Relaxed structures from a DFT study of an O vacancy holding one H in amorphous In-Ga-Zn oxide (In:Ga:Zn = 2:1:1)

They can include metastable forms and reference structures, such as a clean host or a free molecule. Learned potentials proposed many of the starting structures, and made any amorphous part.

A periodic cell (Ga18HIn36O98Zn18, charge +1), relaxed in r2SCAN:
171
Lattice="12.9428 0 0 0 12.9428 0 0 0 12.9428" pbc="T T T"
O 9.104 4.088 0.118
O 8.739 11.647 0.075
O 6.966 8.888 0.177
In 12.42 9.335 0.511
O 2.586 12.355 0.47
O 10.089 1.001 0.661
In 3.649 1.258 0.738
O 9.953 8.707 0.7
Zn 5.473 10.115 0.743
O 1.62 2.089 0.844
In 1.456 6.327 0.894
Zn 6.92 7.123 0.858
Zn 8.461 9.93 0.948
O 12.02 3.295 1.028
In 4.858 4.821 1.074
O 11.271 11.212 1.245
O 3.67 9.503 1.278
O 6.059 11.797 1.421
Ga 8.742 4.606 1.885
O 12.416 7.738 1.933
Zn 9.337 12.406 1.949
O 5.387 6.755 2.035
Zn 2.647 11.201 1.984
In 7.043 2.076 2.051
H 0.957 4.88 2.132
O 10.681 5.289 2.081
O 0.86 10.286 2.081
In 10.761 2.128 2.23
O 6.689 4.194 2.165
O 8.239 6.417 2.201
O 4.983 1.818 2.311
In 10.28 7.32 2.255
Ga 0.955 1.795 2.521
O 3.473 4.526 2.603
Ga 12.416 11.529 2.626
O 8.957 2.989 2.797
O 2.272 7.033 2.793
O 8.426 10.671 2.824
Zn 12.281 4.543 2.934
O 7.775 0.345 2.966
In 4.135 8.163 2.969
O 0.334 0.109 3.109
Ga 6.73 11.598 3.111
In 0.892 8.581 3.278
O 10.536 0.358 3.422
O 5.489 9.784 3.443
O 12.479 2.623 3.51
O 2.416 1.87 3.569
Ga 2.052 5.237 3.594
In 6.514 5.817 3.615
O 3.12 12.052 3.618
In 4.183 3.017 3.868
O 11.714 10.505 3.971
O 9.985 7.908 4.24
O 0.331 5.478 4.431
In 9.597 10.13 4.501
O 2.814 9.115 4.637
In 8.875 0.908 4.698
O 5.108 7.139 4.676
Ga 2.645 0.471 4.821
O 6.088 12.046 4.816
In 12.172 0.896 4.874
Zn 6.218 8.719 4.942
In 4.185 10.851 4.923
O 5.516 4.371 4.967
O 2.774 4.432 5.122
O 7.912 5.579 5.228
O 0.218 8.478 5.155
O 7.294 2.229 5.265
Zn 11.362 7.764 5.523
O 7.937 9.209 5.533
Zn 5.903 0.901 5.58
O 4.077 1.673 5.574
Zn 8.634 7.344 5.687
Ga 12.516 10.301 5.724
O 8.879 11.919 5.663
O 10.459 1.713 5.816
O 1.166 1.224 5.926
Ga 7.115 3.968 5.887
In 4.251 5.769 6.117
O 12.309 12.116 6.151
Ga 0.473 5.652 6.268
Ga 2.076 8.571 6.293
O 10.834 9.697 6.319
O 3.092 12.166 6.27
O 5.408 9.877 6.376
In 2.368 2.912 6.65
O 2.067 6.693 6.652
In 7.184 10.992 6.747
O 11.992 6.669 6.947
Zn 10.328 11.531 7.02
O 0.829 9.767 7.116
Zn 0.654 12.888 7.418
O 5.952 12.911 7.42
O 0.849 4.281 7.511
O 5.369 6.949 7.526
Ga 10.05 1.682 7.596
O 3.689 4.359 7.634
O 8.87 7.544 7.65
Ga 4.026 0.007 7.664
O 6.869 4.334 7.697
O 3.22 8.943 7.793
Ga 5.036 8.773 7.854
O 8.238 1.791 8.036
Zn 12.649 8.243 7.972
O 2.93 1.479 8.188
O 8.779 10.777 8.208
O 10.518 0.037 8.258
O 10.528 3.252 8.361
Zn 2.294 5.532 8.424
In 7.242 6.395 8.352
Zn 5.184 3.662 8.619
Ga 9.196 9.062 8.747
Ga 6.867 0.875 8.841
O 0.142 1.606 8.848
Zn 10.542 6.444 8.767
O 6.454 9.339 8.823
Zn 8.579 3.588 8.89
In 2.125 10.343 8.935
O 3.844 11.645 8.915
O 10.99 8.59 8.984
O 0.472 11.752 9.071
In 12.312 3.727 9.295
O 8.943 5.466 9.347
O 5.504 1.937 9.424
O 12.18 5.796 9.588
O 0.821 8.651 9.589
Ga 1.831 1.533 9.667
Zn 9.104 12.153 9.747
In 11.868 0.2 9.857
O 2.336 6 10.227
O 6.772 6.842 10.336
In 12.223 9.93 10.263
O 7.337 12.741 10.25
O 4.747 4.371 10.428
O 10.747 11.303 10.534
O 8.76 8.915 10.612
O 1.364 3.081 10.667
O 7.769 3.326 10.738
O 2.396 0.416 10.946
O 10.027 0.746 10.855
In 0.465 6.925 10.867
In 6.588 9.079 10.89
In 4.188 12.095 10.892
In 4.875 6.329 11.12
O 2.569 10.696 11.09
O 4.549 8.317 11.186
O 11.406 3.302 11.265
In 5.84 2.564 11.435
In 8.071 5.352 11.364
In 2.834 4.279 11.452
O 11.755 8.347 11.652
O 5.678 10.844 11.745
Ga 9.929 8.147 11.825
O 12.734 0.398 11.861
In 9.232 2.244 11.995
Ga 1.368 12.136 11.99
O 5.012 0.632 12.092
O 9.772 6.359 12.051
O 0.1 10.771 12.064
In 3.001 9.071 12.263
In 0.085 2.42 12.361
O 0.226 5.443 12.416
In 10.774 12.285 12.443
In 6.905 12.525 12.454
O 6.322 5.625 12.622
O 1.293 8.053 12.665
O 4.22 3.155 12.755
In 11.146 4.876 12.752
O 3.318 5.821 12.834
O 7.306 1.692 12.918

A periodic cell (Ga18HIn36O98Zn18, charge +1), relaxed in HSE06:
171
Lattice="12.9428 0 0 0 12.9428 0 0 0 12.9428" pbc="T T T"
O 9.122 4.075 0.11
O 8.729 11.662 0.086
O 6.958 8.889 0.193
In 12.444 9.334 0.505
O 2.594 12.359 0.466
O 10.077 1.003 0.67
In 3.648 1.266 0.715
O 9.904 8.672 0.708
Zn 5.47 10.118 0.749
O 1.621 2.075 0.843
In 1.487 6.301 0.872
Zn 6.921 7.121 0.876
O 12.02 3.276 1.013
Zn 8.459 9.941 0.956
In 4.863 4.805 1.075
O 11.301 11.191 1.206
O 3.67 9.498 1.281
O 6.071 11.795 1.425
Ga 8.753 4.607 1.871
O 12.39 7.782 1.946
In 7.028 2.084 2.044
O 5.38 6.742 2.042
Zn 2.649 11.212 1.989
Zn 9.303 12.44 1.954
H 0.965 4.891 2.111
O 10.689 5.295 2.067
O 0.865 10.287 2.095
In 10.756 2.139 2.223
O 6.68 4.188 2.16
O 8.242 6.398 2.207
O 4.969 1.835 2.29
In 10.281 7.317 2.258
Ga 0.953 1.788 2.518
O 3.467 4.525 2.593
Ga 12.408 11.518 2.613
O 8.955 2.996 2.776
O 2.279 7.038 2.776
O 8.428 10.698 2.834
Zn 12.278 4.547 2.94
O 7.753 0.374 2.982
In 4.145 8.16 2.973
O 0.301 0.112 3.09
Ga 6.733 11.615 3.116
In 0.905 8.573 3.256
O 10.517 0.389 3.416
O 12.473 2.621 3.496
O 5.471 9.784 3.456
O 2.406 1.869 3.572
Ga 2.064 5.251 3.594
In 6.511 5.801 3.607
O 3.114 12.049 3.635
In 4.166 3.017 3.853
O 11.683 10.541 3.972
O 9.986 7.91 4.235
O 0.348 5.481 4.423
In 9.597 10.132 4.498
O 2.838 9.108 4.65
In 8.878 0.919 4.702
O 5.12 7.125 4.669
Ga 2.654 0.479 4.827
O 6.093 12.046 4.822
In 12.17 0.896 4.86
In 4.187 10.852 4.928
O 5.517 4.361 4.953
Zn 6.201 8.725 4.954
O 2.785 4.444 5.117
O 0.228 8.524 5.121
O 7.902 5.582 5.214
O 7.312 2.228 5.294
Zn 11.392 7.782 5.487
O 7.936 9.217 5.51
Zn 5.899 0.911 5.593
O 4.077 1.691 5.556
Zn 8.636 7.349 5.688
Ga 12.514 10.317 5.712
O 8.882 11.927 5.656
O 10.466 1.688 5.826
O 1.17 1.234 5.921
Ga 7.116 3.976 5.879
In 4.266 5.761 6.107
O 12.319 12.128 6.137
Ga 0.483 5.66 6.262
Ga 2.082 8.582 6.297
O 10.842 9.707 6.311
O 3.119 12.178 6.264
O 5.421 9.892 6.397
In 2.373 2.917 6.644
O 2.069 6.705 6.643
In 7.196 11.006 6.702
O 12.008 6.686 6.917
Zn 10.32 11.528 7.024
O 0.823 9.762 7.11
Zn 0.643 12.902 7.415
O 5.945 12.922 7.431
O 0.855 4.28 7.49
O 5.369 6.952 7.509
Ga 10.056 1.672 7.604
O 3.692 4.362 7.62
Ga 4.022 0.001 7.677
O 6.87 4.347 7.685
O 8.831 7.552 7.656
O 3.219 8.961 7.802
Ga 5.034 8.773 7.86
Zn 12.617 8.266 7.963
O 8.251 1.779 8.057
O 2.924 1.479 8.185
O 8.75 10.772 8.201
O 10.528 0.03 8.273
O 10.534 3.243 8.357
Zn 2.294 5.536 8.409
In 7.226 6.4 8.364
Zn 5.192 3.679 8.617
Ga 6.865 0.878 8.847
Zn 10.529 6.452 8.791
Ga 9.156 9.06 8.762
O 0.137 1.611 8.877
Zn 8.582 3.585 8.89
O 6.438 9.283 8.867
In 2.109 10.34 8.948
O 3.825 11.649 8.927
O 10.958 8.591 8.992
O 0.477 11.758 9.063
In 12.302 3.725 9.293
O 8.93 5.464 9.34
O 5.517 1.955 9.429
O 12.18 5.79 9.57
O 0.788 8.654 9.592
Ga 1.834 1.523 9.671
Zn 9.115 12.165 9.745
In 11.879 0.19 9.871
O 2.295 5.979 10.219
In 12.2 9.915 10.282
O 7.352 12.761 10.26
O 4.754 4.394 10.424
O 6.783 6.818 10.35
O 8.749 8.908 10.631
O 10.759 11.313 10.552
O 1.401 3.055 10.695
O 7.772 3.322 10.754
O 2.388 0.384 10.932
O 10.047 0.758 10.874
In 0.452 6.917 10.86
In 6.581 9.068 10.918
In 4.181 12.075 10.9
O 2.593 10.666 11.09
In 4.915 6.317 11.162
O 11.454 3.307 11.256
O 4.564 8.286 11.254
In 5.844 2.552 11.431
In 2.857 4.279 11.419
In 8.082 5.341 11.359
O 11.742 8.352 11.67
O 5.683 10.846 11.744
Ga 9.918 8.13 11.841
O 12.732 0.381 11.874
In 9.208 2.226 12.009
O 9.785 6.336 12.023
O 0.141 10.739 12.048
Ga 1.372 12.126 11.994
O 5.005 0.623 12.079
In 2.999 9.06 12.276
In 0.095 2.401 12.358
O 0.203 5.477 12.423
In 10.757 12.296 12.453
In 6.895 12.519 12.451
O 6.344 5.614 12.639
O 4.239 3.154 12.735
In 11.156 4.858 12.743
O 1.305 8.034 12.671
O 3.328 5.789 12.824
O 7.293 1.681 12.921

A periodic cell (Ga18In36O99Zn18), relaxed in r2SCAN:
171
Lattice="12.9428 0 0 0 12.9428 0 0 0 12.9428" pbc="T T T"
O 6.995 8.869 0.142
O 1.842 2.622 0.246
O 9.17 3.986 0.157
In 12.369 9.331 0.505
O 2.423 12.512 0.494
O 10.087 0.965 0.596
O 9.986 8.703 0.7
Zn 5.482 10.071 0.692
In 3.625 1.318 0.839
O 12.244 2.95 0.887
In 1.376 6.323 0.898
Zn 7.015 7.117 0.862
Zn 8.475 9.923 0.915
In 4.957 4.913 1.107
O 3.661 9.515 1.244
O 11.277 11.266 1.2
O 6.1 11.734 1.376
Ga 8.741 4.544 1.908
O 12.441 7.703 1.917
Zn 2.635 11.177 1.85
Zn 9.38 12.353 1.883
In 7.074 2.041 2.001
Ga 0.902 2.858 1.966
O 0.834 10.299 2.007
O 10.739 5.182 2.058
O 5.49 6.852 2.065
In 10.818 2.073 2.16
O 6.754 4.184 2.221
O 8.302 6.376 2.198
In 10.296 7.252 2.212
O 0.977 4.717 2.278
O 5.065 1.711 2.391
Ga 12.384 11.546 2.631
O 2.361 2.002 2.809
O 9.002 2.901 2.791
O 3.749 4.714 2.778
O 2.271 7.068 2.787
O 8.437 10.618 2.795
O 7.805 0.288 2.893
In 4.141 8.193 2.975
Ga 6.739 11.555 3.08
O 0.378 0.032 3.219
In 0.917 8.642 3.241
Zn 12.113 4.649 3.341
O 10.576 0.312 3.362
O 5.463 9.836 3.449
O 12.412 2.708 3.472
O 3.136 12.117 3.456
Ga 2.142 5.317 3.595
In 6.455 5.815 3.681
In 4.221 3.008 3.808
O 11.663 10.403 3.87
Ga 2.05 0.549 3.956
O 10.113 7.763 4.253
In 9.613 10.036 4.473
In 8.86 0.925 4.604
O 0.092 5.718 4.633
O 2.796 9.224 4.569
O 5.041 7.159 4.693
In 12.142 0.946 4.817
O 6.064 12.075 4.768
Zn 6.173 8.723 4.942
In 4.132 10.969 4.887
O 2.59 4.414 5.12
O 5.454 4.398 5.056
O 0.225 8.533 5.111
O 7.269 2.234 5.242
O 7.899 5.558 5.237
Zn 11.697 7.238 5.17
O 4.019 1.702 5.396
Zn 5.813 0.944 5.497
O 1.242 1.244 5.545
O 7.935 9.149 5.453
O 8.849 11.927 5.575
Zn 8.732 7.313 5.671
Ga 12.431 10.26 5.655
O 10.416 1.724 5.75
Ga 7.071 3.962 5.912
O 12.416 12.103 6.015
In 4.129 5.779 6.183
Ga 2.08 8.631 6.238
O 10.771 9.784 6.325
Ga 0.63 5.661 6.425
O 2.163 6.763 6.434
O 5.402 9.92 6.361
O 2.979 11.941 6.393
In 2.448 2.754 6.502
In 7.18 11.035 6.622
Zn 1.135 12.489 6.946
O 12.064 6.674 7.005
Zn 10.267 11.533 6.963
O 0.8 9.781 7.089
O 5.91 12.915 7.352
Ga 9.976 1.699 7.525
O 0.89 4.192 7.539
O 5.331 6.937 7.502
O 3.674 4.212 7.624
O 8.847 7.535 7.623
Ga 4.019 12.796 7.648
O 6.854 4.329 7.733
Ga 5.027 8.773 7.816
O 3.213 8.961 7.763
Zn 12.562 8.347 7.867
O 2.856 1.311 8.039
O 8.184 1.785 8.022
O 10.45 0.043 8.152
O 10.428 3.305 8.233
O 8.691 10.782 8.175
In 7.204 6.432 8.342
Zn 5.188 3.617 8.657
Zn 10.547 6.479 8.727
Ga 9.121 9.065 8.715
Ga 6.823 0.841 8.802
Zn 2.284 4.837 8.845
O 6.482 9.175 8.816
O 0.017 1.73 8.912
Zn 8.533 3.623 8.865
In 2.133 10.333 8.934
O 0.72 11.938 8.869
O 10.929 8.579 8.961
O 3.946 11.548 8.967
In 12.209 3.735 9.177
O 5.466 1.871 9.443
O 8.936 5.509 9.36
Ga 1.77 1.462 9.511
In 11.937 0.07 9.616
O 12.159 5.769 9.593
O 0.798 8.648 9.569
Zn 9.099 12.185 9.681
O 7.327 12.736 10.226
O 6.641 6.74 10.315
In 12.157 9.793 10.298
O 1.541 3.179 10.366
O 2.424 5.923 10.355
O 10.793 11.29 10.383
O 4.667 4.234 10.494
O 8.728 8.842 10.599
O 7.774 3.319 10.729
O 10.077 0.725 10.759
In 0.519 6.858 10.819
O 2.377 0.451 10.878
In 6.54 8.989 10.885
In 4.178 12.134 10.906
In 4.7 6.239 11.076
O 2.549 10.729 11.13
O 11.344 3.334 11.202
O 4.512 8.257 11.216
In 8.026 5.349 11.34
In 5.864 2.512 11.447
O 12.732 0.35 11.699
O 11.719 8.257 11.665
O 5.661 10.807 11.711
In 2.831 4.03 11.782
Ga 9.888 8.084 11.83
In 9.248 2.197 11.928
Ga 1.348 12.145 11.93
In 0.106 2.376 11.975
O 0.051 10.754 12.024
O 4.982 0.611 12.161
O 9.691 6.318 12.163
In 2.968 9.052 12.242
In 10.809 12.289 12.334
O 0.17 5.428 12.404
In 6.911 12.474 12.421
O 6.334 5.663 12.624
O 1.265 8.033 12.627
In 11.153 4.816 12.771
O 7.342 1.631 12.877
O 4.483 3.152 12.939
O 3.297 5.759 12.93
O 8.774 11.603 12.924

A periodic cell (Ga18HIn36O98Zn18, charge -1), relaxed in r2SCAN:
171
Lattice="12.9428 0 0 0 12.9428 0 0 0 12.9428" pbc="T T T"
O 9.155 4.04 0.119
O 6.97 8.895 0.141
O 8.772 11.672 0.069
O 1.905 2.711 0.264
O 2.47 12.494 0.439
O 10.193 1.041 0.626
In 12.319 9.342 0.56
O 9.902 8.712 0.659
Zn 5.459 10.06 0.735
In 3.661 1.321 0.821
Zn 6.986 7.148 0.849
In 1.379 6.215 0.863
Zn 8.445 9.961 0.924
O 12.363 3.151 1.02
In 5.013 4.875 1.041
O 3.645 9.469 1.248
O 11.229 11.289 1.32
O 6.103 11.725 1.399
Zn 2.614 11.139 1.792
Ga 8.75 4.575 1.888
H 0.016 5.742 1.92
In 7.191 2.03 1.972
O 10.63 5.255 2.034
O 5.463 6.821 2.024
Zn 9.458 12.359 1.959
Ga 1.107 3.121 2.087
O 12.189 7.999 2.124
O 0.854 10.265 2.108
In 10.918 2.129 2.202
O 6.803 4.169 2.186
O 8.236 6.416 2.217
O 5.191 1.64 2.341
In 10.187 7.335 2.256
O 2.524 1.929 2.718
Ga 12.431 11.504 2.685
O 9.053 2.926 2.764
O 3.973 4.615 2.794
O 2.28 6.913 2.799
O 8.445 10.602 2.837
O 7.862 0.282 2.926
In 4.106 8.114 2.971
Ga 6.784 11.583 3.088
O 0.345 0.084 3.165
Zn 12.096 4.746 3.255
Ga 2.205 4.955 3.342
In 0.933 8.514 3.276
O 10.592 0.397 3.424
O 5.443 9.772 3.413
O 3.109 12.046 3.429
O 12.419 2.818 3.565
In 6.443 5.781 3.648
Ga 2.042 0.521 3.795
In 4.418 2.888 3.804
O 11.642 10.576 4.034
O 10.047 7.841 4.31
In 9.622 10.07 4.541
O 2.799 9.136 4.586
In 8.902 0.925 4.659
O 12.822 5.776 4.655
O 5.071 7.13 4.676
In 12.177 1.002 4.835
In 4.151 10.904 4.827
O 6.063 12.04 4.76
Zn 6.189 8.712 4.906
O 5.493 4.374 5.062
O 2.6 4.484 5.094
O 7.305 2.227 5.245
O 7.908 5.56 5.23
Zn 11.647 7.326 5.215
O 0.22 8.595 5.159
O 1.348 1.35 5.373
Zn 5.897 0.884 5.547
O 4.152 1.742 5.492
O 7.919 9.178 5.5
O 8.822 11.928 5.643
Zn 8.696 7.319 5.687
O 10.455 1.701 5.832
Ga 12.478 10.354 5.758
Ga 7.103 3.961 5.91
In 4.102 5.783 6.109
O 12.631 12.207 6.093
Ga 2.042 8.603 6.268
O 5.377 9.87 6.335
In 2.509 2.813 6.446
Ga 0.561 5.648 6.37
O 10.816 9.837 6.412
O 3.107 11.916 6.361
O 2.103 6.737 6.551
In 7.157 10.957 6.691
Zn 1.4 12.733 6.687
O 12.028 6.701 7.043
Zn 10.185 11.503 7.068
O 0.819 9.8 7.157
O 5.959 12.848 7.388
O 0.897 4.187 7.502
O 5.316 6.904 7.489
Ga 10.016 1.657 7.601
O 3.69 4.221 7.603
O 8.835 7.554 7.63
O 6.884 4.312 7.731
Ga 4.078 12.758 7.67
Ga 4.997 8.738 7.8
O 3.193 8.938 7.778
O 2.692 1.167 7.93
Zn 12.575 8.345 7.926
O 8.201 1.771 8.021
O 8.666 10.747 8.241
O 10.442 12.937 8.228
O 10.469 3.251 8.328
In 7.212 6.411 8.315
Zn 5.21 3.623 8.627
Zn 2.278 5.025 8.693
Zn 10.589 6.442 8.701
Ga 6.856 0.829 8.817
Ga 9.166 9.041 8.756
O 6.402 9.239 8.815
O 0.005 1.621 8.871
Zn 8.562 3.611 8.866
O 10.95 8.567 9.029
In 2.101 10.287 8.971
O 3.878 11.544 8.995
In 12.274 3.675 9.242
O 8.952 5.502 9.326
O 5.447 1.846 9.385
O 0.41 11.506 9.394
Ga 1.746 1.475 9.505
O 12.178 5.714 9.582
O 0.818 8.569 9.605
In 11.887 0.05 9.726
Zn 9.078 12.115 9.803
O 2.461 5.907 10.319
O 6.652 6.748 10.277
In 12.226 9.879 10.326
O 7.312 12.733 10.254
O 1.466 3.136 10.374
O 4.697 4.22 10.461
O 8.691 8.824 10.599
O 10.676 11.22 10.561
O 7.784 3.315 10.71
O 2.358 0.4 10.813
O 10.068 0.714 10.798
In 0.505 6.847 10.808
In 6.519 8.998 10.878
In 4.725 6.227 11.029
In 4.147 12.085 10.954
O 4.507 8.234 11.233
O 2.542 10.666 11.175
O 11.346 3.297 11.281
In 8.066 5.354 11.321
In 5.893 2.488 11.408
In 2.834 4.034 11.698
O 11.743 8.293 11.685
O 5.658 10.808 11.734
O 12.738 0.392 11.783
Ga 9.911 8.116 11.799
In 9.304 2.229 11.942
Ga 1.321 12.119 11.9
O 4.994 0.608 12.134
In 0.122 2.408 12.117
O 9.754 6.331 12.078
O 0.015 10.784 12.169
O 0.241 5.317 12.26
In 2.938 8.975 12.267
In 10.827 12.29 12.419
In 6.905 12.476 12.448
O 6.361 5.685 12.582
O 1.229 7.984 12.704
In 11.185 4.87 12.784
O 7.387 1.624 12.851
O 4.516 3.136 12.88
O 3.297 5.718 12.923

A periodic cell (Ga18HIn36O98Zn18, charge -1), relaxed in HSE06:
171
Lattice="12.9428 0 0 0 12.9428 0 0 0 12.9428" pbc="T T T"
O 9.186 4.041 0.114
O 8.762 11.687 0.088
O 1.931 2.732 0.219
O 6.961 8.9 0.157
O 2.493 12.496 0.428
O 10.197 1.051 0.64
In 12.324 9.35 0.563
O 9.864 8.682 0.68
In 3.684 1.324 0.8
In 1.402 6.221 0.824
Zn 5.457 10.068 0.752
Zn 6.986 7.146 0.858
Zn 8.441 9.97 0.939
In 5.018 4.868 1.032
O 12.414 3.093 1.057
O 3.639 9.466 1.247
O 11.24 11.279 1.302
O 6.109 11.733 1.405
Zn 2.608 11.143 1.794
Ga 8.766 4.58 1.871
H 0.063 5.8 1.894
In 7.192 2.047 1.967
Ga 1.169 3.15 2.009
O 10.669 5.261 2.02
O 5.464 6.805 2.033
Zn 9.448 12.373 1.973
O 12.182 8.031 2.13
O 0.852 10.265 2.124
In 10.915 2.124 2.222
O 6.803 4.176 2.17
O 8.258 6.403 2.212
O 5.192 1.667 2.324
In 10.203 7.326 2.265
O 2.515 1.918 2.667
O 9.048 2.94 2.738
Ga 12.419 11.495 2.686
O 3.938 4.595 2.752
O 2.294 6.925 2.794
O 7.849 0.315 2.943
O 8.444 10.63 2.853
In 4.113 8.104 2.976
Ga 6.794 11.621 3.09
O 0.311 0.09 3.155
Zn 12.072 4.703 3.311
Ga 2.19 4.981 3.345
In 0.942 8.504 3.264
O 10.562 0.395 3.436
O 5.414 9.764 3.415
O 3.077 12.05 3.439
In 6.457 5.775 3.637
O 12.293 2.813 3.653
Ga 2.009 0.533 3.754
In 4.409 2.902 3.781
O 11.615 10.594 4.038
O 10.054 7.838 4.31
In 9.617 10.068 4.547
O 12.86 5.79 4.637
O 2.812 9.134 4.597
In 8.894 0.912 4.682
O 5.087 7.118 4.667
In 12.159 1.001 4.84
In 4.146 10.906 4.814
O 6.048 12.043 4.752
Zn 6.172 8.724 4.908
O 5.501 4.377 5.03
O 2.619 4.496 5.078
O 0.229 8.625 5.134
O 7.907 5.557 5.215
Zn 11.674 7.343 5.201
O 1.353 1.369 5.342
O 7.316 2.221 5.272
O 4.156 1.778 5.468
O 7.917 9.178 5.48
Zn 5.883 0.89 5.55
Zn 8.697 7.321 5.687
Ga 12.478 10.367 5.749
O 8.801 11.918 5.657
O 10.441 1.638 5.87
Ga 7.101 3.964 5.894
In 4.113 5.786 6.093
O 12.663 12.212 6.065
Ga 2.046 8.611 6.269
O 5.384 9.878 6.348
O 3.133 11.923 6.349
In 2.514 2.825 6.423
Ga 0.566 5.663 6.369
O 10.826 9.847 6.411
O 2.112 6.744 6.541
Zn 1.432 12.751 6.633
In 7.156 10.949 6.684
O 12.037 6.711 7.028
Zn 10.157 11.489 7.088
O 0.814 9.793 7.152
O 5.949 12.853 7.398
O 0.909 4.19 7.477
O 5.316 6.912 7.473
Ga 10.019 1.631 7.635
O 3.701 4.224 7.579
O 8.785 7.563 7.633
O 6.885 4.314 7.713
Ga 4.074 12.749 7.677
Ga 4.991 8.739 7.806
O 3.188 8.951 7.788
O 2.693 1.175 7.918
Zn 12.537 8.37 7.92
O 8.211 1.756 8.055
O 8.642 10.727 8.246
O 10.481 3.225 8.35
In 7.195 6.4 8.313
O 10.448 12.911 8.263
Zn 5.211 3.627 8.622
Zn 2.288 5.03 8.665
Zn 10.593 6.437 8.726
Ga 6.854 0.821 8.828
Ga 9.131 9.024 8.777
O 12.939 1.61 8.906
Zn 8.565 3.604 8.868
O 6.367 9.232 8.854
O 10.919 8.556 9.043
In 2.08 10.277 8.98
O 3.845 11.556 9.005
In 12.274 3.657 9.259
O 8.944 5.499 9.311
O 5.469 1.862 9.398
O 0.39 11.476 9.41
Ga 1.749 1.466 9.498
O 12.196 5.693 9.565
O 0.786 8.562 9.605
In 11.895 0.033 9.752
Zn 9.089 12.114 9.82
O 2.457 5.896 10.305
O 6.648 6.728 10.269
O 7.322 12.734 10.263
O 1.478 3.12 10.37
In 12.215 9.869 10.351
O 4.7 4.233 10.455
O 8.67 8.818 10.621
O 10.683 11.223 10.601
O 7.794 3.322 10.731
O 2.347 0.379 10.8
O 10.081 0.722 10.825
In 0.519 6.832 10.785
In 6.504 9 10.9
In 4.741 6.222 11.044
In 4.14 12.074 10.959
O 2.555 10.652 11.172
O 11.376 3.293 11.304
In 8.064 5.361 11.304
O 4.518 8.212 11.277
In 5.909 2.487 11.405
In 2.853 4.031 11.663
O 11.721 8.313 11.712
O 5.654 10.815 11.741
O 12.742 0.38 11.802
Ga 9.895 8.114 11.82
Ga 1.328 12.111 11.904
In 9.303 2.227 11.961
O 9.757 6.321 12.042
O 4.997 0.605 12.116
In 0.131 2.39 12.124
O 0.221 5.335 12.25
O 0.053 10.76 12.174
In 2.945 8.979 12.271
In 10.813 12.307 12.438
In 6.9 12.475 12.45
O 6.371 5.686 12.582
O 1.248 7.972 12.667
In 11.19 4.88 12.771
O 7.386 1.621 12.855
O 4.536 3.135 12.859
O 3.304 5.696 12.905
